Relaxed crystal structures

TlAgZn2O4 (R-3m), relaxed in r2SCAN:
{"group": "R-3m", "cell": {"a": 3.316, "c": 34.846}, "sites": [["Tl", "3a", 0, 0, 0], ["Ag", "3b", 0, 0, 0.5], ["Zn", "6c", 0, 0, 0.2429], ["O", "6c", 0, 0, 0.299], ["O", "6c", 0, 0, 0.4398]]}

TlZn2AuO4 (R-3m), relaxed in r2SCAN:
{"group": "R-3m", "cell": {"a": 3.34, "c": 34.313}, "sites": [["Tl", "3a", 0, 0, 0], ["Au", "3b", 0, 0, 0.5], ["Zn", "6c", 0, 0, 0.2417], ["O", "6c", 0, 0, 0.2988], ["O", "6c", 0, 0, 0.4399]]}

Zn2AuInO4 (R-3m), relaxed in r2SCAN:
{"group": "R-3m", "cell": {"a": 3.274, "c": 34.13}, "sites": [["In", "3a", 0, 0, 0], ["Au", "3b", 0, 0, 0.5], ["Zn", "6c", 0, 0, 0.2437], ["O", "6c", 0, 0, 0.3013], ["O", "6c", 0, 0, 0.4394]]}

Zn3AuInO5 (P3m1), relaxed in r2SCAN:
{"group": "P3m1", "cell": {"a": 3.265, "c": 13.996}, "sites": [["In", "1a", 0, 0, 0], ["O", "1c", "2/3", "1/3", 0.0782], ["Zn", "1c", "2/3", "1/3", 0.2186], ["O", "1b", "1/3", "2/3", 0.2629], ["Zn", "1b", "1/3", "2/3", 0.4041], ["O", "1c", "2/3", "1/3", 0.4444], ["Au", "1c", "2/3", "1/3", 0.5925], ["O", "1c", "2/3", "1/3", 0.7402], ["Zn", "1b", "1/3", "2/3", 0.7811], ["O", "1b", "1/3", "2/3", 0.9214]]}

Zn2RhO4 (Imma), no spin, relaxed in r2SCAN:
{"group": "Imma", "cell": {"a": 5.855, "b": 6.032, "c": 8.593}, "sites": [["Zn", "4c", 0.25, 0.25, 0.25], ["Zn", "4e", 0, 0.25, 0.6401], ["Rh", "4a", 0, 0, 0], ["O", "8h", 0, 0.0165, 0.2298], ["O", "8i", 0.2304, 0.25, 0.9998]]}

Zn2AuInO4 (R3m), relaxed in r2SCAN:
{"group": "R3m", "cell": {"a": 3.279, "c": 34.083}, "sites": [["In", "3a", 0, 0, 0], ["O", "3a", 0, 0, 0.3651], ["Zn", "3a", 0, 0, 0.4228], ["O", "3a", 0, 0, 0.107], ["Zn", "3a", 0, 0, 0.1652], ["O", "3a", 0, 0, 0.5143], ["Au", "3a", 0, 0, 0.5751], ["O", "3a", 0, 0, 0.6353]]}

Zn2AuInO4 (P63/mmc), relaxed in r2SCAN:
{"group": "P6_3/mmc", "cell": {"a": 3.279, "c": 22.703}, "sites": [["In", "2a", 0, 0, 0], ["Au", "2b", 0, 0, 0.25], ["O", "4f", "1/3", "2/3", 0.048], ["Zn", "4f", "1/3", "2/3", 0.1344], ["O", "4e", 0, 0, 0.1589]]}

Zn2AuInO4 (R-3m), relaxed in r2SCAN:
{"group": "R-3m", "cell": {"a": 3.276, "c": 68.311}, "sites": [["Au", "3a", 0, 0, 0], ["Au", "3b", 0, 0, 0.5], ["In", "6c", 0, 0, 0.2877], ["Zn", "6c", 0, 0, 0.4236], ["Zn", "6c", 0, 0, 0.2052], ["O", "6c", 0, 0, 0.0301], ["O", "6c", 0, 0, 0.3949], ["O", "6c", 0, 0, 0.2341], ["O", "6c", 0, 0, 0.4697]]}

Zn2AuInO4 (P-6m2), relaxed in r2SCAN:
{"group": "P-6m2", "cell": {"a": 3.276, "c": 22.771}, "sites": [["Au", "1a", 0, 0, 0], ["Au", "1d", "1/3", "2/3", 0.5], ["In", "2i", "2/3", "1/3", 0.1368], ["Zn", "2h", "1/3", "2/3", 0.2708], ["Zn", "2i", "2/3", "1/3", 0.3845], ["O", "2g", 0, 0, 0.0902], ["O", "2h", "1/3", "2/3", 0.1848], ["O", "2i", "2/3", "1/3", 0.2978], ["O", "2h", "1/3", "2/3", 0.4091]]}
